Relaxed structures from a DFT study of the reaction O-HfCl3* + HCOOH → O-HfCl2(O2CH)* + HCl (co-reactant's ligand exchange; following O-H* + HfCl4 → O-HfCl3* + HCl; the grafted Hf is bonded to one O and one OH of the surface) on α-cristobalite SiO2(101) with 4.9 single silanols per nm²

They can include metastable forms and reference structures, such as a clean host or a free molecule. Learned potentials proposed many of the starting structures, and made any amorphous part.

A slab (CCl2H16HfO66Si32), relaxed in r2SCAN+rVV10 with the first 40 atoms held:
118
Lattice="12.8567 0 0 -2.0524 12.6918 0 0 0 25" pbc="T T F"
H 7.08 2.814 6
H 3.353 5.987 6
H -0.375 9.16 6
H 8.755 12.333 6
H 1.73 0.184 6.474
H 10.859 3.357 6.474
H 7.132 6.53 6.474
H 3.405 9.703 6.474
O 5.86 1.102 7.332
O 2.133 4.275 7.332
O 11.262 7.448 7.332
O 7.535 10.621 7.332
Si 6.589 2.542 7.355
Si 2.862 5.715 7.355
Si -0.866 8.888 7.355
Si 8.264 12.061 7.355
Si 2.254 0.295 7.843
O 9.267 0.518 7.774
Si 11.383 3.467 7.843
O 5.539 3.691 7.774
Si 7.656 6.64 7.843
O 1.812 6.864 7.774
Si 3.929 9.813 7.843
O 10.941 10.037 7.774
O 0 2.816 7.898
O 9.129 5.989 7.898
O 5.402 9.162 7.898
O 1.675 12.335 7.898
Si 5.232 0.017 8.345
O 2.383 1.84 8.29
Si 1.505 3.19 8.345
O 11.512 5.013 8.29
Si 10.634 6.363 8.345
O 7.785 8.186 8.29
Si 6.907 9.536 8.345
O 4.058 11.358 8.29
O 7.806 2.577 8.414
O 4.078 5.75 8.414
O 0.351 8.923 8.414
O 9.481 12.096 8.414
Si 1.645 8.063 8.846
Si 9.105 1.718 8.856
O 10.408 2.672 8.865
Si 5.378 4.895 8.857
O 6.683 5.846 8.863
O 2.951 9.017 8.866
Si 10.783 11.238 8.852
O -0.774 12.196 8.862
O 5.234 0.651 9.834
O 1.529 3.832 9.821
O 10.639 7 9.827
O 6.973 10.167 9.825
O 1.405 7.466 10.325
O 10.617 10.662 10.35
O 8.909 1.147 10.36
O 5.183 4.36 10.369
O 0.06 2.165 11.223
O 5.506 8.478 11.198
Si 4.573 0.408 11.283
Si 0.851 3.578 11.257
O 9.243 5.321 11.281
Si 10 6.755 11.286
Si 6.31 9.879 11.259
O 1.731 11.686 11.26
O -0.165 4.784 11.594
O 8.974 7.951 11.638
O 5.27 11.086 11.565
O 3.59 1.62 11.674
Si 1.928 7.65 11.842
Si 9.397 1.337 11.896
Si 5.665 4.562 11.906
Si 11.086 10.879 11.886
O 3.402 7.019 11.991
O 10.872 0.733 12.124
O 7.133 3.936 12.117
O 2.065 9.218 12.213
O -0.308 10.248 12.156
O -1.64 12.448 12.248
O 9.48 2.892 12.307
O 5.773 6.116 12.344
Si 4.911 7.484 12.337
O 5.762 0.369 12.392
Si 12.418 1.122 12.366
O 2.007 3.585 12.383
Si 8.676 4.292 12.405
O 11.183 6.792 12.386
O 7.431 9.898 12.416
Si 1.247 10.6 12.365
Si 5.044 12.214 12.685
O 8.358 0.503 12.838
Si 3.345 2.78 12.791
O 4.619 3.769 12.849
Si -0.378 5.901 12.751
O 0.912 6.878 12.834
Si 8.789 9.082 12.794
O 10.018 10.129 12.825
O 5.033 8.333 13.713
O -0.227 1.812 13.826
O 1.614 11.215 13.823
O 8.836 4.963 13.875
H 4.983 10.423 14.071
O 4.689 11.358 14.086
H 0.644 1.708 14.231
O 3.001 2.147 14.242
H 9.733 5.053 14.221
O -0.725 5.18 14.165
H -0.38 4.294 14.314
O 8.695 8.427 14.264
H 8.246 7.582 14.356
H 4.657 7.975 14.557
H 3.732 1.939 14.84
Hf 2.755 11.492 15.338
Cl 5.602 1.013 15.717
O 3.586 9.796 15.937
O 3.913 7.601 16.026
C 3.456 8.616 16.501
Cl 1.148 11.47 17.038
H 2.901 8.626 17.45
